Relaxed structures from a DFT study of B on N's site beside a vacancy of N in free-standing monolayer h-BN

They can include metastable forms and reference structures, such as a clean host or a free molecule. Learned potentials proposed many of the starting structures, and made any amorphous part.

A slab (B82N79, charge -1), relaxed in r2SCAN+rVV10:
161
Lattice="22.4948 0 0 -11.2474 19.4811 0 0 0 16" pbc="T T F"
N 2.493 10.108 7.139
N 4.992 10.094 7.148
B 1.248 10.837 7.147
B 3.744 10.822 7.133
N 1.246 12.28 7.132
N 3.744 12.265 7.123
B 2.498 12.995 7.124
B 4.996 12.981 7.147
N 2.497 14.437 7.126
B 1.248 15.163 7.143
B 3.75 15.154 7.145
B 9.991 0.007 7.231
B 12.506 0.006 7.21
B 15.017 0.002 7.235
N 9.997 1.449 7.244
N 12.514 1.449 7.238
B 11.256 2.164 7.248
N 4.97 5.768 7.244
N 7.484 5.765 7.242
B 3.717 6.484 7.224
B 6.226 6.481 7.225
B 8.741 6.48 7.245
N 3.733 7.934 7.176
N 6.237 7.927 7.193
N 8.745 7.924 7.234
N 1.239 7.952 7.205
B 4.986 8.649 7.17
B 7.491 8.644 7.207
B 0.002 8.684 7.214
B 2.489 8.662 7.17
N -2.502 10.124 7.248
N -0.002 10.125 7.179
N 7.494 10.088 7.2
B -1.252 10.843 7.203
B 6.244 10.812 7.17
B 8.747 10.809 7.243
N -1.254 12.285 7.187
N 6.244 12.254 7.171
B -2.506 13.004 7.222
B -0.004 13.003 7.156
B 7.496 12.973 7.23
N -2.507 14.446 7.222
N -0.005 14.445 7.155
N 4.994 14.422 7.156
B 6.246 15.137 7.222
B -1.256 15.167 7.191
N -1.256 16.609 7.2
N 1.249 16.605 7.156
N 3.75 16.596 7.164
B -2.511 17.329 7.242
B -0.003 17.328 7.184
B 2.504 17.323 7.169
B 5.006 17.313 7.222
N -2.51 18.771 7.249
N 0.001 18.77 7.203
N 2.509 18.767 7.195
B 7.476 0.008 7.288
N 7.479 1.45 7.281
N 15.032 1.447 7.267
B 6.212 2.165 7.308
B 8.734 2.165 7.261
B 13.778 2.163 7.265
B 16.301 2.159 7.332
N 6.212 3.609 7.287
N 8.738 3.607 7.26
N 11.261 3.606 7.264
N 13.789 3.605 7.294
B 4.937 4.32 7.302
B 7.47 4.321 7.262
B 9.997 4.321 7.261
B 12.525 4.32 7.285
B 15.061 4.316 7.331
N -0.025 5.799 7.324
N 2.461 5.775 7.263
N 10 5.764 7.261
N 12.517 5.763 7.295
N 15.033 5.761 7.339
B -1.24 6.545 7.326
B 1.228 6.501 7.264
B 11.257 6.48 7.278
B 13.773 6.479 7.318
N -3.734 7.944 7.33
N 11.255 7.924 7.281
N 13.763 7.924 7.32
N 16.267 7.926 7.341
N -1.248 7.977 7.266
B 9.999 8.644 7.26
B 12.508 8.645 7.306
B 15.013 8.647 7.331
B -4.984 8.659 7.327
B -2.498 8.682 7.282
N -4.995 10.106 7.306
N 9.999 10.086 7.269
N 12.503 10.088 7.318
N 15.004 10.093 7.33
B -6.246 10.825 7.321
B -3.751 10.838 7.272
B 11.25 10.81 7.31
B 13.752 10.816 7.337
N 8.746 12.249 7.265
N -6.25 12.269 7.325
N -3.754 12.281 7.26
N 11.248 12.251 7.348
B -5.006 13.001 7.298
B 9.997 12.975 7.339
N -5.008 14.442 7.308
N 7.493 14.411 7.262
B -3.76 15.167 7.27
N -3.761 16.608 7.279
N 6.242 16.574 7.257
B -5.019 17.33 7.338
N -5.021 18.77 7.337
N 5.011 18.757 7.256
B 4.959 0.01 7.406
N 17.544 1.44 7.392
N 4.964 1.452 7.364
B 3.689 2.165 7.442
N 3.678 3.618 7.379
N 16.332 3.604 7.361
B 2.388 4.325 7.387
B 17.621 4.311 7.406
N -2.459 5.79 7.398
N 17.547 5.759 7.383
B -3.712 6.494 7.374
B 16.287 6.477 7.355
N 13.748 12.258 7.362
B -7.502 12.992 7.361
B 12.496 12.982 7.388
N -7.506 14.434 7.394
N 9.994 14.41 7.409
B 8.745 15.132 7.374
B -6.262 15.166 7.366
N -6.264 16.606 7.392
B 7.494 17.282 7.39
B 6.271 19.47 7.368
N 18.923 3.604 7.48
B -2.265 4.352 7.471
B -0.174 4.356 7.481
N 12.494 14.418 7.454
B 11.243 15.144 7.503
B 13.736 15.161 7.462
N -8.763 16.597 7.531
N 8.738 16.562 7.461
B -7.523 17.333 7.485
N 7.485 18.714 7.46
N -7.53 18.771 7.515
N 2.464 1.466 7.632
B 18.816 2.145 7.569
N 1.11 3.642 7.562
N 11.238 16.568 7.644
B 2.448 0.02 7.681
B 9.985 17.287 7.665
B 12.478 17.332 7.673
B 8.728 19.39 7.733
N 19.963 1.353 7.846
N -10.025 18.753 7.836
N 9.962 18.69 7.894
B 1.234 2.213 8.024
B 11.204 19.465 8.223
B 21.21 1.743 8.353
B 0.086 1.499 8.877

A slab (B82N79, charge -1), relaxed in HSE06:
161
Lattice="22.4557 0 0 -11.2278 19.4472 0 0 0 16" pbc="T T F"
B 2.484 8.646 7.144
N -0.003 10.107 7.139
N 2.488 10.09 7.11
N 4.983 10.076 7.129
B 1.246 10.818 7.114
B 3.737 10.803 7.111
N 3.737 12.244 7.105
N 1.244 12.259 7.104
B -0.004 12.98 7.129
B 2.493 12.972 7.105
B 4.987 12.958 7.138
N -0.005 14.42 7.139
N 2.492 14.412 7.117
B 1.245 15.137 7.136
B 3.743 15.127 7.147
B 9.974 0.007 7.246
B 12.484 0.006 7.226
N 4.961 5.758 7.241
N 7.471 5.755 7.242
B 1.225 6.489 7.246
B 3.71 6.472 7.214
B 6.214 6.469 7.22
B 8.725 6.469 7.24
N 1.236 7.938 7.175
N 3.727 7.919 7.158
N 6.226 7.913 7.182
N 8.73 7.91 7.224
N -1.246 7.963 7.228
B 4.977 8.633 7.154
B 7.478 8.629 7.195
B 9.982 8.628 7.247
B -2.494 8.667 7.243
B 0.001 8.668 7.177
N -2.498 10.106 7.206
N 7.481 10.07 7.186
B -3.746 10.82 7.235
B -1.25 10.824 7.163
B 6.233 10.792 7.156
B 8.731 10.79 7.231
N 6.233 12.232 7.162
N -3.748 12.26 7.229
N -1.253 12.264 7.153
B -2.502 12.982 7.194
B 7.483 12.95 7.227
N -2.503 14.422 7.205
N 4.985 14.396 7.157
B -1.255 15.141 7.179
B 6.235 15.11 7.231
N -1.254 16.58 7.2
N 1.246 16.577 7.16
N 3.743 16.568 7.176
B -2.508 17.299 7.247
B -0.003 17.298 7.19
B 2.499 17.293 7.18
B 4.996 17.283 7.241
N 0 18.737 7.216
N 2.505 18.734 7.212
B 7.462 0.008 7.304
B 14.99 0.002 7.256
N 7.466 1.448 7.298
N 9.979 1.447 7.261
N 12.493 1.446 7.254
N 15.006 1.444 7.287
B 6.2 2.161 7.324
B 8.719 2.161 7.277
B 11.236 2.16 7.263
B 13.754 2.159 7.28
B 16.274 2.155 7.35
N 6.201 3.603 7.298
N 8.722 3.601 7.27
N 11.242 3.6 7.274
N 13.766 3.599 7.303
B 4.928 4.313 7.307
B 7.457 4.313 7.269
B 9.98 4.313 7.268
B 12.504 4.312 7.289
B 15.036 4.309 7.335
N -0.025 5.788 7.31
N 2.456 5.764 7.256
N 9.983 5.754 7.259
N 12.496 5.753 7.29
N 15.008 5.75 7.331
B -1.238 6.533 7.301
B 11.238 6.469 7.272
B 13.75 6.467 7.307
B 16.259 6.466 7.34
N -3.728 7.93 7.296
N 11.235 7.91 7.268
N 13.739 7.91 7.302
N 16.239 7.912 7.316
B -4.976 8.644 7.295
B 12.486 8.63 7.288
B 14.988 8.632 7.307
N -4.986 10.088 7.271
N 9.982 10.069 7.255
N 12.481 10.07 7.299
N 14.978 10.075 7.305
B -6.235 10.807 7.293
B 11.23 10.792 7.296
B 13.728 10.797 7.316
N -6.24 12.249 7.302
N 8.731 12.228 7.258
N 11.228 12.229 7.338
N 13.724 12.237 7.347
B -7.49 12.97 7.347
B -4.998 12.979 7.275
B 9.979 12.952 7.335
N -5 14.418 7.295
N 7.48 14.386 7.268
B -3.755 15.141 7.26
N 6.23 16.544 7.276
N -3.755 16.58 7.28
B -5.011 17.3 7.346
N -2.506 18.738 7.262
N 5.002 18.724 7.279
B 4.95 0.01 7.424
N 4.955 1.45 7.382
N 17.515 1.438 7.415
N 3.67 3.612 7.387
N 16.305 3.598 7.37
B 2.382 4.318 7.391
B 17.593 4.303 7.408
N 17.518 5.748 7.371
N -2.454 5.78 7.38
B -3.706 6.483 7.352
B 12.474 12.96 7.38
N -7.493 14.409 7.389
N 9.976 14.384 7.414
B -6.252 15.14 7.363
B 8.729 15.105 7.386
N -6.254 16.578 7.399
B 7.479 17.251 7.415
N -5.013 18.738 7.353
B 6.259 19.436 7.394
B 3.682 2.162 7.458
N 18.894 3.598 7.489
B -2.258 4.348 7.472
B -0.176 4.35 7.484
N 12.472 14.393 7.456
B 11.223 15.117 7.512
B 13.711 15.135 7.466
N 8.721 16.532 7.482
N -8.749 16.569 7.545
B -7.511 17.304 7.499
N -7.518 18.74 7.535
N 7.47 18.679 7.489
B 18.786 2.142 7.587
N 1.105 3.637 7.57
B 2.443 0.021 7.703
N 2.459 1.465 7.651
N 11.218 16.538 7.661
B 9.966 17.256 7.688
B 12.456 17.303 7.692
B 8.711 19.354 7.759
N 19.928 1.347 7.867
N -10.009 18.72 7.86
N 9.943 18.655 7.921
B 1.233 2.213 8.036
B 11.183 19.432 8.244
B 21.178 1.729 8.367
B 0.089 1.501 8.896

A slab (B82N79, charge +1), relaxed in HSE06:
161
Lattice="22.4557 0 0 -11.2278 19.4472 0 0 0 16" pbc="T T F"
N 2.535 1.444 7.702
B 1.344 2.194 7.656
B 3.789 2.16 7.702
N 1.306 3.632 7.665
N 3.776 3.609 7.682
B 2.569 4.361 7.716
N 5.012 1.436 7.777
N 7.493 1.433 7.846
B 6.26 2.158 7.796
N 6.255 3.602 7.784
B 5.026 4.332 7.759
B 7.501 4.325 7.838
N 2.519 5.777 7.845
N 5.007 5.769 7.826
N 9.977 1.431 7.905
N 12.461 1.431 7.95
B 8.738 2.156 7.868
B 11.219 2.155 7.922
N 8.738 3.598 7.863
N 11.221 3.597 7.915
N 13.705 3.597 7.946
B 9.981 4.322 7.898
B 12.462 4.321 7.937
B 0.147 4.356 7.884
N 7.495 5.765 7.874
N 9.981 5.763 7.921
B 3.775 6.501 7.877
B 6.257 6.491 7.884
B 8.74 6.487 7.922
N -4.993 18.718 7.904
N -2.499 18.714 7.931
B -6.234 19.439 7.867
B -3.741 19.437 7.889
B -1.252 19.436 7.934
N 14.943 1.433 7.981
N 17.416 1.436 8.011
B 13.698 2.156 7.956
B 16.17 2.159 7.98
B 18.618 2.166 8.02
N 16.186 3.598 7.963
N 18.661 3.597 7.996
B 14.942 4.322 7.96
B 17.417 4.326 7.986
N -0.003 5.718 8.006
N 12.469 5.761 7.953
N 14.959 5.759 7.978
N 17.452 5.752 8.016
B 1.276 6.48 7.958
B 11.225 6.485 7.956
B 13.712 6.483 7.981
B 16.201 6.48 8.01
N 1.25 7.901 8.029
N 3.754 7.927 7.966
N 6.246 7.927 7.955
N 8.737 7.926 7.973
N 11.227 7.924 7.995
N 13.719 7.921 8.014
N 16.214 7.912 8.039
B 2.505 8.639 8.021
B 7.494 8.649 7.994
B 9.983 8.647 8.011
B 12.472 8.644 8.026
B 14.965 8.639 8.041
B 5.004 8.651 7.991
B -3.745 15.111 8.04
B -1.252 15.109 8.048
N -6.242 16.56 8.032
N -3.747 16.553 7.997
N -1.252 16.55 8.012
N 1.242 16.553 8.048
B -7.487 17.28 8.046
B -4.992 17.275 7.976
B -2.498 17.272 7.978
B -0.006 17.272 8.01
N -7.493 18.728 7.952
N -0.007 18.714 7.973
N 2.485 18.716 8.016
B -8.737 19.445 7.958
B 1.236 19.436 7.978
B 3.726 19.438 8.019
N 19.919 1.542 8.111
B -0.081 1.598 8.141
B 19.933 4.225 8.062
N -2.481 5.667 8.076
B -1.266 6.444 8.07
B 18.709 6.436 8.058
N -3.736 7.877 8.077
N -1.249 7.872 8.09
B -2.5 8.612 8.094
B -0.002 8.618 8.077
B 17.466 8.618 8.067
N -2.495 10.049 8.099
N -4.987 10.058 8.082
N -0.002 10.052 8.095
N 2.496 10.071 8.069
N 4.994 10.084 8.053
N 7.488 10.087 8.054
N 9.981 10.086 8.064
N 12.475 10.083 8.068
N 14.97 10.076 8.071
B -3.744 10.781 8.092
B -1.251 10.78 8.1
B 1.246 10.787 8.091
B 3.746 10.8 8.078
B 6.243 10.807 8.077
B 8.736 10.807 8.085
B 11.228 10.805 8.09
B 13.722 10.8 8.085
B 16.219 10.789 8.083
N -6.237 12.229 8.093
N -3.743 12.222 8.087
N -1.25 12.219 8.094
N 1.245 12.225 8.101
N 3.742 12.238 8.107
N 6.238 12.245 8.12
N 8.733 12.247 8.134
N 11.227 12.245 8.137
N 13.723 12.24 8.115
B -4.99 12.949 8.083
B -2.497 12.945 8.081
B -0.004 12.947 8.092
B 2.492 12.953 8.106
B 4.99 12.963 8.123
B 7.485 12.965 8.144
B 12.475 12.962 8.144
B 14.971 12.955 8.107
N -7.485 14.397 8.108
N -4.992 14.391 8.065
N -2.498 14.386 8.057
N -0.004 14.387 8.074
N 2.492 14.393 8.102
N 4.99 14.405 8.136
B -6.239 15.115 8.07
B 1.242 15.111 8.076
B 3.738 15.118 8.113
B 13.724 15.118 8.141
N -8.733 16.562 8.132
N 3.738 16.559 8.094
B 2.487 17.275 8.053
B 4.983 17.28 8.106
N 4.981 18.723 8.066
B 6.219 19.442 8.075
B 19.968 0.041 8.203
B 20.981 2.503 8.181
B 9.98 12.965 8.158
N 7.482 14.406 8.173
N 9.978 14.408 8.2
N 12.474 14.405 8.174
B 6.237 15.129 8.157
B 8.727 15.122 8.199
B 11.227 15.123 8.211
N 6.239 16.576 8.153
N 8.723 16.567 8.22
B -9.976 17.279 8.204
B 7.485 17.3 8.181
N -9.981 18.729 8.208
N 7.494 18.761 8.155
N 11.225 16.569 8.251
B 9.967 17.273 8.261
N 9.961 18.721 8.306
B 11.212 19.407 8.344

A slab (B82N79, net moment 1 μB), relaxed in HSE06:
161
Lattice="22.4557 0 0 -11.2278 19.4472 0 0 0 16" pbc="T T F"
N 3.73 7.92 7.225
N 6.229 7.915 7.233
B 2.488 8.647 7.224
B 4.982 8.636 7.218
B 7.481 8.632 7.246
N -0.001 10.102 7.234
N 2.49 10.088 7.2
N 4.985 10.077 7.205
N 7.483 10.072 7.245
B 1.247 10.817 7.208
B 3.739 10.803 7.197
B 6.235 10.793 7.226
N 3.739 12.244 7.196
N 6.234 12.234 7.237
N -1.251 12.26 7.242
N 1.245 12.256 7.2
B -0.003 12.978 7.22
B 2.494 12.971 7.199
B 4.988 12.958 7.223
N -0.004 14.418 7.225
N 2.493 14.412 7.21
N 4.987 14.398 7.246
B 1.246 15.135 7.223
B 3.742 15.126 7.238
N 1.247 16.576 7.24
B 9.975 0.007 7.295
B 12.481 0.006 7.283
B 14.983 0.003 7.334
N 7.471 1.448 7.342
N 9.98 1.447 7.299
N 12.489 1.446 7.3
B 8.724 2.163 7.312
B 11.234 2.162 7.3
B 13.744 2.162 7.328
N 6.209 3.604 7.329
N 8.725 3.602 7.3
N 11.24 3.602 7.305
N 13.759 3.601 7.343
B 4.946 4.319 7.338
B 7.467 4.317 7.299
B 9.982 4.317 7.297
B 12.498 4.316 7.324
N 2.464 5.765 7.311
N 4.968 5.759 7.277
N 7.475 5.757 7.274
N 9.983 5.756 7.292
N 12.493 5.755 7.326
B 1.231 6.491 7.32
B 3.721 6.478 7.265
B 6.223 6.474 7.259
B 8.729 6.472 7.275
B 11.237 6.472 7.307
B 13.744 6.471 7.348
N 1.238 7.933 7.26
N 8.732 7.912 7.266
N 11.235 7.912 7.307
N 13.737 7.912 7.345
N -1.246 7.955 7.318
B 9.983 8.63 7.289
B 12.484 8.631 7.329
B -2.495 8.665 7.326
B 0.002 8.666 7.268
N -4.986 10.086 7.337
N -2.497 10.101 7.291
N 9.982 10.07 7.299
N 12.481 10.071 7.34
B -6.235 10.804 7.349
B -3.745 10.817 7.31
B -1.25 10.821 7.254
B 8.733 10.789 7.282
B 11.231 10.79 7.335
N 8.732 12.229 7.309
N -3.747 12.257 7.303
B 7.483 12.948 7.29
B -4.996 12.975 7.34
B -2.5 12.979 7.274
N -2.502 14.419 7.281
N 7.481 14.387 7.335
B -3.752 15.138 7.33
B -1.253 15.138 7.257
B 6.235 15.109 7.312
N -3.754 16.579 7.348
N -1.253 16.579 7.27
N 3.745 16.568 7.267
B -2.505 17.298 7.311
B -0.003 17.296 7.259
B 2.498 17.292 7.261
B 4.993 17.281 7.335
N -2.505 18.738 7.317
N 0.001 18.737 7.274
N 2.504 18.734 7.284
B 7.469 0.008 7.358
N 14.997 1.445 7.35
N 4.967 1.451 7.446
B 6.216 2.165 7.368
B 16.25 2.161 7.42
N 3.684 3.612 7.422
N 16.291 3.601 7.428
B 2.412 4.329 7.43
B 15.021 4.314 7.381
N -0.024 5.782 7.397
N 15.002 5.753 7.376
N 17.51 5.75 7.432
B -3.714 6.484 7.424
B -1.241 6.532 7.389
B 16.25 6.471 7.392
N -3.729 7.926 7.37
N 16.236 7.913 7.37
B -4.979 8.644 7.359
B 14.984 8.634 7.355
N 14.978 10.075 7.354
B 13.728 10.795 7.359
N -6.239 12.246 7.358
N 11.229 12.23 7.372
N 13.725 12.236 7.387
B 9.98 12.947 7.373
B 12.476 12.953 7.413
B 14.968 12.964 7.394
N -7.49 14.405 7.438
N -4.998 14.416 7.36
N 9.978 14.385 7.446
B -6.248 15.135 7.422
B 8.728 15.099 7.436
N 6.233 16.548 7.366
B -5.005 17.298 7.414
N -5.01 18.738 7.42
N 5.001 18.726 7.377
B 4.963 0.011 7.497
N 17.494 1.441 7.515
B 3.714 2.17 7.522
B 17.567 4.312 7.474
N -2.459 5.773 7.464
N 12.474 14.392 7.485
B 11.225 15.106 7.534
B 13.717 15.122 7.507
N 8.723 16.532 7.54
N -6.253 16.577 7.466
B 7.477 17.249 7.499
B 6.246 19.437 7.502
N 1.128 3.638 7.62
N 18.869 3.599 7.579
B -2.289 4.35 7.564
B -0.16 4.36 7.564
N -8.742 16.56 7.599
B -7.503 17.297 7.569
N -7.514 18.741 7.621
N 7.472 18.686 7.603
B 18.73 2.159 7.7
N 11.221 16.537 7.679
B 9.967 17.239 7.719
B 12.467 17.273 7.735
B 2.465 0.017 7.799
N 2.484 1.472 7.755
N -9.997 18.701 7.934
B 8.701 19.352 7.88
N 19.879 1.363 8.046
B 1.28 2.242 8.04
N 9.951 18.653 7.966
B 11.199 19.359 8.24
B 21.064 1.809 8.539
B 0.066 1.493 8.804

A slab (B82N79, net moment 1 μB), relaxed in HSE06:
161
Lattice="22.4557 0 0 -11.2278 19.4472 0 0 0 16" pbc="T T F"
N 6.23 7.922 7.245
B 4.982 8.644 7.236
B 7.482 8.639 7.239
N 2.491 10.096 7.245
N 4.985 10.085 7.208
N 7.484 10.079 7.218
B 3.74 10.81 7.214
B 6.236 10.801 7.203
B 8.734 10.797 7.24
N 6.235 12.241 7.196
N 8.734 12.237 7.247
N 3.74 12.251 7.201
B 2.495 12.978 7.223
B 4.989 12.965 7.197
B 7.485 12.956 7.228
N 2.494 14.419 7.225
N 4.987 14.406 7.207
B 3.743 15.134 7.222
B 6.236 15.117 7.249
N 3.745 16.576 7.248
B 9.977 0.015 7.345
B 12.481 0.014 7.312
B 14.983 0.011 7.328
N 9.981 1.455 7.346
N 12.489 1.454 7.331
B 11.235 2.17 7.339
N 8.726 3.61 7.34
N 11.241 3.61 7.341
B 7.467 4.325 7.336
B 9.982 4.325 7.331
N 4.968 5.767 7.315
N 7.476 5.765 7.3
N 9.984 5.764 7.313
B 3.722 6.486 7.308
B 6.224 6.481 7.284
B 8.73 6.48 7.291
B 11.237 6.48 7.323
N 1.24 7.941 7.325
N 3.731 7.927 7.263
N 8.733 7.92 7.263
N 11.236 7.919 7.308
B 9.984 8.638 7.277
B 12.485 8.639 7.332
B 0.004 8.674 7.344
B 2.489 8.655 7.274
N 0 10.11 7.313
N 9.984 10.078 7.267
N 12.483 10.079 7.329
B -1.248 10.829 7.338
B 1.248 10.824 7.268
B 11.232 10.798 7.303
N 11.231 12.238 7.324
N -1.249 12.267 7.323
N 1.246 12.263 7.253
B -0.001 12.985 7.285
B 9.982 12.956 7.308
N -0.002 14.425 7.284
N 7.483 14.396 7.259
B -1.251 15.146 7.323
B 1.247 15.142 7.257
N -1.251 16.586 7.33
N 1.248 16.583 7.27
N 6.234 16.557 7.3
B -0.001 17.304 7.304
B 2.498 17.3 7.268
B 4.994 17.29 7.294
N 0.001 18.744 7.317
N 2.504 18.742 7.294
N 5.001 18.734 7.344
B 7.471 0.016 7.41
N 7.473 1.456 7.391
N 14.997 1.454 7.357
B 6.217 2.172 7.413
B 8.726 2.171 7.359
B 13.744 2.17 7.351
B 16.249 2.17 7.423
N 6.21 3.612 7.372
N 13.759 3.609 7.372
N 16.291 3.609 7.449
B 4.947 4.327 7.379
B 12.498 4.324 7.354
B 15.021 4.323 7.41
N 2.465 5.773 7.361
N 12.493 5.763 7.351
N 15.002 5.761 7.41
B 1.232 6.499 7.379
B 13.745 6.479 7.375
B 16.25 6.479 7.436
N -3.728 7.934 7.444
N 13.738 7.919 7.365
N 16.237 7.921 7.42
N -1.245 7.964 7.398
B 14.985 8.641 7.388
B -4.978 8.652 7.423
B -2.494 8.673 7.408
N -4.984 10.093 7.404
N -2.495 10.109 7.378
N 14.979 10.083 7.382
B -6.234 10.811 7.395
B -3.743 10.825 7.388
B 13.729 10.802 7.362
N 13.726 12.243 7.38
N -6.237 12.253 7.4
N -3.745 12.264 7.38
B -7.486 12.971 7.408
B -4.994 12.982 7.399
B -2.498 12.986 7.353
B 12.477 12.961 7.379
N -7.488 14.412 7.448
N -4.996 14.423 7.415
N -2.499 14.426 7.355
N 9.98 14.394 7.369
N 12.475 14.4 7.443
B -3.749 15.146 7.394
B 8.731 15.108 7.354
N -3.752 16.586 7.408
B -2.503 17.305 7.371
B 7.479 17.258 7.426
N -2.503 18.745 7.374
B 4.965 0.018 7.534
B 17.475 -0.002 7.461
N 17.494 1.449 7.497
N 4.969 1.458 7.487
N 3.685 3.619 7.464
B 2.413 4.336 7.474
B 17.566 4.32 7.504
N -2.458 5.78 7.522
N -0.023 5.79 7.454
N 17.51 5.758 7.48
B -3.714 6.492 7.485
B -1.24 6.539 7.455
B -8.737 15.13 7.49
B -6.246 15.142 7.455
B 11.226 15.114 7.472
N 8.726 16.542 7.457
N -6.25 16.584 7.499
B -5.003 17.305 7.462
N -5.008 18.745 7.467
N 7.474 18.695 7.54
B 3.716 2.177 7.558
N 18.868 3.606 7.599
B -2.29 4.356 7.601
B -0.159 4.366 7.605
N 11.222 16.545 7.618
N -8.741 16.567 7.585
B -7.501 17.303 7.582
N -7.513 18.747 7.642
B 18.73 2.165 7.689
N 1.129 3.643 7.659
B 9.968 17.246 7.651
B 12.466 17.279 7.703
B 2.465 0.022 7.809
N 2.485 1.477 7.781
B 8.702 19.357 7.827
N -9.998 18.705 7.916
N 9.951 18.658 7.912
N 19.881 1.364 8.013
B 1.278 2.243 8.064
B 11.194 19.36 8.213
B 21.059 1.806 8.524
B 0.057 1.484 8.804

A slab (B82N79, charge -1), relaxed in HSE06:
161
Lattice="22.4557 0 0 -11.2278 19.4472 0 0 0 16" pbc="T T F"
N 2.488 10.09 7.121
N 4.983 10.076 7.129
B 1.246 10.818 7.134
B 3.737 10.802 7.111
B 6.233 10.792 7.149
N 3.737 12.244 7.095
N 6.233 12.232 7.14
N 1.243 12.259 7.119
B 2.493 12.972 7.104
B 4.987 12.958 7.116
N 2.492 14.413 7.111
N 4.985 14.397 7.126
B 1.245 15.137 7.146
B 3.743 15.128 7.127
B 12.483 0.006 7.249
B 3.71 6.472 7.241
N 1.236 7.937 7.202
N 3.726 7.919 7.176
N 6.226 7.912 7.201
B 2.484 8.646 7.162
B 4.977 8.633 7.166
B 7.477 8.629 7.211
B 0.001 8.668 7.211
N -0.002 10.107 7.172
N 7.481 10.07 7.187
B -1.25 10.824 7.206
B 8.731 10.79 7.231
N 8.731 12.228 7.244
N -1.253 12.264 7.195
B -2.501 12.982 7.245
B -0.004 12.98 7.157
B 7.483 12.95 7.201
N -0.005 14.42 7.165
N 7.481 14.386 7.232
B -1.254 15.141 7.218
B 6.235 15.11 7.194
N 6.231 16.545 7.236
N -1.254 16.58 7.239
N 1.246 16.577 7.171
N 3.743 16.568 7.156
B -0.003 17.298 7.218
B 2.499 17.294 7.178
B 4.997 17.283 7.213
N 0 18.737 7.248
N 2.504 18.734 7.217
B 9.974 0.007 7.289
B 14.99 0.003 7.254
N 7.466 1.448 7.348
N 9.979 1.447 7.307
N 12.492 1.446 7.286
N 15.006 1.445 7.298
B 8.719 2.161 7.326
B 11.236 2.161 7.305
B 13.754 2.159 7.307
N 6.2 3.603 7.341
N 8.722 3.601 7.319
N 11.242 3.6 7.32
N 13.766 3.599 7.34
B 4.927 4.313 7.344
B 7.457 4.313 7.314
B 9.98 4.313 7.316
B 12.503 4.312 7.334
N -0.025 5.788 7.34
N 2.456 5.764 7.284
N 4.961 5.758 7.273
N 7.471 5.755 7.28
N 9.983 5.754 7.305
N 12.495 5.753 7.34
B -1.238 6.533 7.337
B 1.225 6.489 7.274
B 6.214 6.469 7.25
B 8.725 6.469 7.279
B 11.237 6.469 7.318
N -3.728 7.93 7.349
N 8.73 7.91 7.252
N 11.235 7.91 7.309
N -1.246 7.963 7.269
B 9.981 8.628 7.276
B 12.486 8.629 7.333
B -2.493 8.667 7.292
N -4.986 10.088 7.332
N -2.497 10.106 7.259
N 9.982 10.069 7.271
N 12.481 10.07 7.337
B -3.745 10.82 7.293
B 11.23 10.792 7.317
N 11.228 12.229 7.348
N -3.748 12.26 7.287
B -4.997 12.978 7.333
B 9.979 12.952 7.326
N -2.502 14.421 7.255
B -3.754 15.141 7.314
N -3.754 16.58 7.333
B -2.507 17.299 7.294
N -2.506 18.738 7.31
N 5.002 18.725 7.258
B 7.463 0.008 7.353
N 4.955 1.45 7.423
N 17.514 1.438 7.409
B 6.201 2.161 7.37
B 16.273 2.156 7.36
N 3.67 3.612 7.422
N 16.304 3.598 7.395
B 2.382 4.318 7.422
B 15.035 4.309 7.372
B 17.592 4.303 7.437
N 17.517 5.749 7.413
N -2.454 5.78 7.417
N 15.008 5.751 7.378
B -3.706 6.483 7.397
B 13.75 6.468 7.357
B 16.259 6.466 7.389
N 13.739 7.91 7.354
N 16.239 7.912 7.372
B -4.976 8.644 7.352
B 14.987 8.632 7.362
N 14.978 10.075 7.36
B -6.235 10.807 7.351
B 13.728 10.797 7.36
N -6.24 12.248 7.359
N 13.724 12.236 7.384
B -7.49 12.97 7.392
B 12.474 12.959 7.399
N -7.493 14.409 7.43
N -4.999 14.417 7.351
N 9.976 14.385 7.395
B -6.251 15.14 7.411
B 8.729 15.106 7.354
N 8.722 16.533 7.447
N -6.254 16.577 7.444
B -5.01 17.3 7.396
B 7.48 17.251 7.377
N -5.013 18.738 7.401
B 6.259 19.437 7.372
B 4.95 0.01 7.465
B 3.682 2.162 7.492
N 18.893 3.598 7.507
B -2.259 4.347 7.497
B -0.177 4.35 7.509
N 12.472 14.393 7.467
B 11.222 15.117 7.505
B 13.711 15.135 7.49
B -7.511 17.303 7.532
N 7.471 18.68 7.456
B 18.785 2.141 7.586
N 1.104 3.637 7.597
N -8.749 16.568 7.566
N -7.518 18.739 7.567
B 2.441 0.021 7.724
N 2.458 1.464 7.676
N 11.217 16.538 7.651
B 9.965 17.255 7.666
B 12.454 17.302 7.697
B 8.711 19.353 7.736
N 19.927 1.345 7.854
N -10.011 18.72 7.866
N 9.941 18.654 7.902
B 1.23 2.211 8.057
B 11.177 19.429 8.241
B 21.174 1.724 8.366
B 0.08 1.493 8.905
